Relaxed surfaces of SmMnSi2 (Cmcm)

Miller indices refer to the conventional cell with roughly a = 4.0 Å, b = 17.6 Å, c = 4.0 Å. A slab's termination, or an adsorbate's site, needn't be the most stable one. Unless it was free, the lattice is the bulk crystal's, which may come from another functional.

A (010) slab (8 Mn, 16 Si and 8 Sm atoms, net moment 0.6 μB), relaxed in r2SCAN with the first 14 atoms held:
32
Lattice="4.0264 0 0 0 8.1762 0 0 0 31.7625" pbc="T T F"
Sm 3.02 2.013 12.956
Sm 3.02 6.101 12.956
Si 1.007 4.08 14.097
Si 1.007 8.168 14.097
Si 3.02 4.068 15.311
Si 3.02 8.156 15.311
Sm 1.007 2.047 16.452
Sm 1.007 6.135 16.452
Si 3.02 0.011 17.708
Si 3.02 4.099 17.708
Mn 3.02 2.058 19.058
Mn 1.007 4.032 19.072
Mn 3.02 6.146 19.058
Mn 1.007 8.12 19.072
Sm 1.007 0.069 7.96
Sm 1.007 4.156 7.959
Si 3.02 2.079 8.821
Si 3.02 6.167 8.818
Mn 3.02 0.016 10.314
Mn 1.007 2.014 10.318
Mn 3.02 4.105 10.315
Mn 1.007 6.102 10.318
Si 1.007 4.059 11.702
Si 1.007 8.147 11.701
Si 1.007 2.043 20.492
Si 1.007 6.051 20.496
Sm 3.02 8.124 21.411
Sm 3.02 4.062 21.866
Si 1.007 1.922 22.946
Si 1.007 6.2 22.972
Si 3.02 1.212 24.084
Si 3.02 6.909 24.135

A (150) slab (8 Mn, 16 Si and 8 Sm atoms, net moment 1.4 μB), relaxed in r2SCAN:
32
Lattice="4.0264 0 0 0 13.4253 0 0 0 24.8112" pbc="T T F"
Mn 1.007 1.654 7.894
Si 3.02 7.274 7.873
Si 1.007 12.67 7.988
Sm 3.02 10.469 8.445
Sm 1.007 5.094 8.536
Si 1.007 8.225 8.695
Si 3.02 2.752 8.768
Mn 3.02 0.238 9.064
Mn 1.007 12.129 10.403
Si 3.02 4.256 10.624
Si 1.007 9.668 10.659
Sm 3.02 7.359 11.045
Sm 1.007 1.981 11.128
Si 1.007 5.088 11.506
Si 3.02 13.014 11.452
Mn 3.02 10.568 11.749
Mn 1.007 9.073 13.063
Si 3.02 1.128 13.305
Si 1.007 6.627 13.36
Sm 3.02 4.235 13.683
Sm 1.007 12.282 13.766
Si 1.007 1.96 14.187
Si 3.02 9.973 14.152
Mn 3.02 7.512 14.409
Mn 1.007 5.977 15.747
Si 1.007 3.463 16.043
Si 3.02 11.417 16.117
Sm 3.02 1.122 16.276
Sm 1.007 9.172 16.366
Si 3.02 6.971 16.824
Mn 3.02 4.562 16.917
Si 1.007 12.367 16.939

A (061) slab (20 Mn, 40 Si and 20 Sm atoms), relaxed in r2SCAN:
80
Lattice="8.1762 0 0 2.03 14.8989 0 0 0 26.0558" pbc="T T F"
Si 4.067 4.181 7.732
Si 8.155 4.181 7.732
Mn 4.076 6.651 7.811
Mn 8.164 6.651 7.811
Sm 2.049 1.967 8.005
Sm 6.137 1.967 8.005
Si 2.003 14.629 8.111
Si 6.091 14.629 8.111
Si 2.001 12.269 8.303
Si 6.089 12.269 8.303
Si 2.014 7.713 8.724
Si 6.102 7.713 8.724
Sm 4.063 10.06 8.729
Sm 8.151 10.06 8.729
Mn 2.017 5.103 8.825
Mn 6.105 5.103 8.825
Si 4.079 1.043 10.117
Si 8.167 1.043 10.117
Mn 4.037 3.53 10.103
Mn 8.125 3.53 10.103
Sm 4.072 13.641 10.268
Sm 8.16 13.641 10.268
Si 2.023 11.408 10.516
Si 6.111 11.408 10.516
Si 2.018 9.043 10.714
Si 6.106 9.043 10.714
Sm 4.049 6.73 11.055
Sm 8.138 6.73 11.055
Si 2.004 4.361 11.2
Si 6.092 4.361 11.2
Mn 2.024 1.917 11.254
Mn 6.112 1.917 11.254
Mn 4.05 0.321 12.45
Mn 8.139 0.321 12.45
Si 2.031 12.769 12.486
Si 6.119 12.769 12.486
Sm 4.081 10.404 12.637
Sm 8.17 10.404 12.637
Si 2.03 8.125 12.909
Si 6.118 8.125 12.909
Si 2.002 5.77 13.147
Si 6.09 5.77 13.147
Sm 4.039 3.491 13.418
Sm 8.127 3.491 13.418
Si 2.001 1.126 13.569
Si 6.089 1.126 13.569
Mn 4.07 13.574 13.605
Mn 8.158 13.574 13.605
Mn 2.008 11.978 14.802
Mn 6.096 11.978 14.802
Si 2.028 9.534 14.855
Si 6.116 9.534 14.855
Sm 4.071 7.165 15
Sm 8.159 7.165 15
Si 2.014 4.852 15.342
Si 6.102 4.852 15.342
Si 2.009 2.486 15.54
Si 6.097 2.486 15.54
Sm 4.048 0.253 15.787
Sm 8.136 0.253 15.787
Si 4.041 12.852 15.939
Si 8.129 12.852 15.939
Mn 4.083 10.364 15.952
Mn 8.171 10.364 15.952
Mn 2.015 8.792 17.231
Mn 6.103 8.792 17.231
Sm 4.057 3.834 17.326
Sm 8.145 3.834 17.326
Si 2.018 6.181 17.332
Si 6.106 6.181 17.332
Si 2.031 1.626 17.753
Si 6.119 1.626 17.753
Si 4.059 14.164 17.945
Si 8.147 14.164 17.945
Sm 1.983 11.927 18.051
Sm 6.072 11.927 18.051
Mn 4.044 7.243 18.245
Mn 8.132 7.243 18.245
Si 4.053 9.713 18.323
Si 8.141 9.713 18.323

A (170) slab (12 Mn, 24 Si and 12 Sm atoms, net moment 0.5 μB), relaxed in r2SCAN with the first 20 atoms held:
48
Lattice="4.0264 0 0 0 16.7691 0 0 0 28.2942" pbc="T T F"
Si 3.02 3.696 11.997
Sm 1.007 6.089 11.983
Mn 3.02 1.251 12.088
Si 3.02 8.408 12.059
Mn 1.007 2.93 13.126
Si 1.007 0.485 13.217
Si 1.007 12.541 13.155
Sm 3.02 14.861 13.232
Si 3.02 7.188 14.123
Sm 1.007 9.58 14.109
Mn 3.02 4.742 14.214
Si 3.02 11.9 14.185
Si 1.007 3.976 15.344
Mn 1.007 6.422 15.253
Si 1.007 16.033 15.281
Sm 3.02 1.584 15.358
Si 3.02 10.68 16.249
Sm 1.007 13.072 16.235
Mn 3.02 8.234 16.34
Si 3.02 15.392 16.312
Si 3.02 13.622 7.648
Mn 3.02 11.154 7.85
Sm 1.007 15.771 7.932
Si 1.007 5.551 8.794
Si 1.007 10.223 8.902
Mn 1.007 12.764 8.86
Sm 3.02 7.841 9.107
Si 3.02 0.317 9.736
Si 3.02 4.851 9.85
Sm 1.007 2.596 9.959
Mn 3.02 14.555 9.966
Si 1.007 9.042 11.002
Mn 1.007 16.254 10.991
Sm 3.02 11.362 11.118
Si 1.007 13.775 11.113
Sm 3.02 5.119 17.304
Mn 1.007 9.889 17.415
Si 1.007 2.757 17.453
Si 1.007 7.396 17.526
Sm 1.007 16.646 18.265
Si 3.02 14.245 18.449
Mn 3.02 11.634 18.522
Si 3.02 2.508 18.827
Mn 1.007 13.257 19.515
Sm 3.02 8.457 19.56
Si 1.007 6.035 19.661
Si 1.007 10.774 19.723
Si 3.02 4.764 20.277

A (131) slab (20 Mn, 40 Si and 20 Sm atoms), relaxed in r2SCAN:
80
Lattice="10.6699 0 0 4.7098 10.465 0 0 0 27.1552" pbc="T T F"
Si 4.691 1.755 7.752
Si 7.046 6.987 7.752
Si 9.869 4.073 7.917
Si 12.224 9.306 7.917
Mn 2.367 1.18 8.427
Mn 3.564 3.849 8.424
Sm 6.87 3.95 8.356
Mn 4.722 6.412 8.427
Mn 5.919 9.081 8.424
Sm 9.225 9.182 8.356
Si 6.688 0.917 8.595
Sm 9.685 1.106 8.621
Si 9.043 6.15 8.595
Sm 12.04 6.338 8.621
Si 11.835 3.302 9.018
Si 14.19 8.534 9.018
Si 4.707 4.853 10.362
Si 7.062 10.086 10.362
Si 7.584 1.961 10.595
Si 9.939 7.193 10.595
Sm 4.562 1.796 10.902
Sm 6.917 7.028 10.902
Mn 1.186 1.698 10.969
Mn 2.381 4.304 10.963
Mn 3.541 6.93 10.969
Mn 4.736 9.537 10.963
Sm 9.707 4.183 11.121
Sm 12.062 9.416 11.121
Si 6.677 3.995 11.358
Si 9.032 9.227 11.358
Si 9.562 1.123 11.676
Si 11.917 6.356 11.676
Si 2.337 2.744 12.872
Si 4.692 7.976 12.872
Si 7.623 5.082 13.221
Si 9.978 10.314 13.221
Sm 4.548 4.9 13.442
Sm 6.903 10.133 13.442
Mn 10.729 2.169 13.564
Mn 11.861 4.786 13.591
Mn 13.084 7.401 13.564
Mn 14.216 10.018 13.591
Sm 7.372 2.054 13.713
Sm 9.727 7.287 13.713
Si 4.297 1.873 13.934
Si 6.652 7.106 13.934
Si 9.583 4.211 14.283
Si 11.938 9.443 14.283
Si 10.673 0.599 15.479
Si 13.028 5.832 15.479
Si 5.243 2.96 15.797
Si 7.598 8.192 15.797
Sm 2.213 2.772 16.034
Sm 4.568 8.004 16.034
Mn 8.38 0.024 16.186
Mn 9.539 2.651 16.193
Mn 10.735 5.257 16.186
Mn 11.894 7.883 16.193
Sm 7.359 5.159 16.254
Sm 9.713 10.392 16.254
Si 4.336 4.994 16.561
Si 6.691 10.226 16.561
Si 7.213 2.101 16.793
Si 9.568 7.334 16.793
Si 10.755 3.653 18.138
Si 13.11 8.885 18.138
Sm 10.55 0.616 18.534
Sm 12.905 5.849 18.534
Si 2.878 0.805 18.561
Si 5.233 6.038 18.561
Mn 7.199 0.542 18.729
Mn 8.356 3.106 18.731
Mn 9.554 5.775 18.729
Mn 10.711 8.338 18.731
Sm 5.05 3.005 18.799
Sm 7.405 8.238 18.799
Si 2.051 2.881 19.238
Si 4.406 8.114 19.238
Si 7.229 5.2 19.403
Si 9.584 10.432 19.403

A (041) slab (16 Mn, 32 Si and 16 Sm atoms), relaxed in r2SCAN:
64
Lattice="8.1762 0 0 2.03 11.8709 0 0 0 26.6372" pbc="T T F"
Si 4.076 5.196 7.742
Si 8.164 5.196 7.742
Mn 4.071 11.554 8.235
Mn 8.159 11.554 8.235
Sm 2.03 3.145 8.503
Sm 6.118 3.145 8.503
Si 4.068 9.158 8.679
Si 8.156 9.158 8.679
Si 4.072 0.855 8.956
Si 8.16 0.855 8.956
Sm 2.035 6.959 9.232
Sm 6.123 6.959 9.232
Mn 2.028 10.219 9.547
Mn 6.116 10.219 9.547
Si 4.069 4.795 9.999
Si 8.157 4.795 9.999
Si 4.074 2.517 10.675
Si 8.162 2.517 10.675
Mn 4.035 8.919 11.098
Mn 8.124 8.919 11.098
Sm 2.022 0.325 11.426
Sm 6.11 0.325 11.426
Si 4.083 6.522 11.636
Si 8.171 6.522 11.636
Si 2.004 9.922 12.01
Si 6.092 9.922 12.01
Sm 2.047 4.251 12.279
Sm 6.135 4.251 12.279
Mn 2.032 7.547 12.565
Mn 6.12 7.547 12.565
Si 4.086 2.078 12.992
Si 8.174 2.078 12.992
Si 2.004 11.684 13.646
Si 6.092 11.684 13.646
Mn 4.058 6.215 14.072
Mn 8.146 6.215 14.072
Sm 4.043 9.511 14.358
Sm 8.131 9.511 14.358
Si 4.086 3.84 14.627
Si 8.175 3.84 14.627
Si 2.007 7.24 15.001
Si 6.095 7.24 15.001
Sm 2.038 1.566 15.212
Sm 6.126 1.566 15.212
Mn 2.055 4.843 15.539
Mn 6.143 4.843 15.539
Si 2.016 11.245 15.962
Si 6.104 11.245 15.962
Si 2.021 8.966 16.638
Si 6.109 8.966 16.638
Mn 4.062 3.543 17.09
Mn 8.15 3.543 17.09
Sm 4.055 6.803 17.406
Sm 8.143 6.803 17.406
Si 4.076 1.036 17.681
Si 8.164 1.036 17.681
Si 2.022 4.604 17.958
Si 6.11 4.604 17.958
Sm 4.06 10.617 18.134
Sm 8.148 10.617 18.134
Mn 2.019 2.207 18.402
Mn 6.107 2.207 18.402
Si 2.014 8.566 18.896
Si 6.102 8.566 18.896

A (010) slab (24 Mn, 48 Si and 24 Sm atoms, net moment 1.3 μB), relaxed in r2SCAN:
96
Lattice="9.1139 0 0 3.7774 10.8365 0 0 0 34.1172" pbc="T T F"
Si 3.494 9.591 7.787
Si 10.359 8.456 7.866
Si 8.678 0.887 8.864
Si 10.499 6.29 8.866
Si 5.008 8.095 8.863
Si 8.829 9.966 8.872
Sm 9.624 3.609 10.016
Sm 7.828 7.282 9.975
Sm 6.045 10.775 9.981
Sm 6.016 1.732 10.093
Sm 4.116 5.51 10.101
Sm 11.507 9.028 10.427
Si 3.206 2.692 11.105
Si 6.872 4.51 11.092
Si 8.689 0.876 11.284
Si 10.513 6.35 11.29
Si 5.103 8.153 11.283
Si 8.765 9.885 11.284
Mn 1.403 1.805 12.644
Mn 5.024 3.594 12.59
Mn 2.298 4.474 12.647
Mn 8.66 5.386 12.622
Mn 5.975 6.275 12.645
Mn 6.818 0.031 12.717
Mn 4.074 0.903 12.653
Mn 7.732 2.714 12.65
Mn 3.289 7.191 12.722
Mn 9.593 8.096 12.728
Mn 6.923 9.03 12.674
Mn 4.207 9.927 12.746
Si 9.573 3.597 14.039
Si 4.139 5.371 14.05
Si 11.453 9.006 14.042
Si 5.897 1.815 14.056
Si 7.783 7.198 14.053
Si 6.038 10.828 14.064
Sm 8.626 0.887 15.322
Sm 3.182 2.689 15.327
Sm 6.85 4.492 15.33
Sm 10.509 6.295 15.322
Sm 5.067 8.102 15.322
Sm 8.733 9.914 15.323
Si 9.584 3.598 16.443
Si 4.136 5.399 16.446
Si 11.473 9.017 16.449
Si 5.914 1.791 16.451
Si 7.804 7.209 16.452
Si 6.028 10.824 16.456
Si 1.371 1.796 17.666
Si 5.034 3.6 17.662
Si 8.703 5.406 17.668
Si 3.258 7.215 17.665
Si 6.926 9.025 17.671
Si 10.592 10.826 17.674
Sm 4.103 0.899 18.79
Sm 7.773 2.7 18.795
Sm 2.329 4.51 18.795
Sm 5.995 6.322 18.795
Sm 9.667 8.129 18.795
Sm 4.213 9.932 18.788
Si 1.387 1.772 20.061
Si 5.024 3.596 20.054
Si 8.723 5.418 20.076
Si 3.279 7.226 20.064
Si 6.923 9.053 20.067
Si 10.603 10.827 20.079
Mn 9.58 3.556 21.4
Mn 6.856 4.497 21.371
Mn 4.139 5.394 21.443
Mn 10.583 6.328 21.389
Mn 7.773 7.233 21.395
Mn 8.667 0.874 21.467
Mn 5.882 1.782 21.473
Mn 3.211 2.685 21.465
Mn 5.087 8.149 21.472
Mn 11.516 9.038 21.495
Mn 8.764 9.949 21.47
Mn 6.038 10.83 21.527
Si 7.71 2.711 22.833
Si 2.297 4.539 22.834
Si 5.96 6.271 22.835
Si 9.663 8.073 22.827
Si 4.079 0.895 23.013
Si 4.19 9.914 23.025
Sm 8.669 5.396 23.69
Sm 1.268 1.856 24.025
Sm 6.946 8.914 24.017
Sm 5.017 3.649 24.137
Sm 3.235 7.141 24.142
Sm 10.552 10.814 24.101
Si 2.233 4.458 25.245
Si 7.721 2.7 25.253
Si 6.054 6.329 25.254
Si 9.677 8.134 25.251
Si 7.568 4.833 26.33
Si 9.817 5.967 26.252
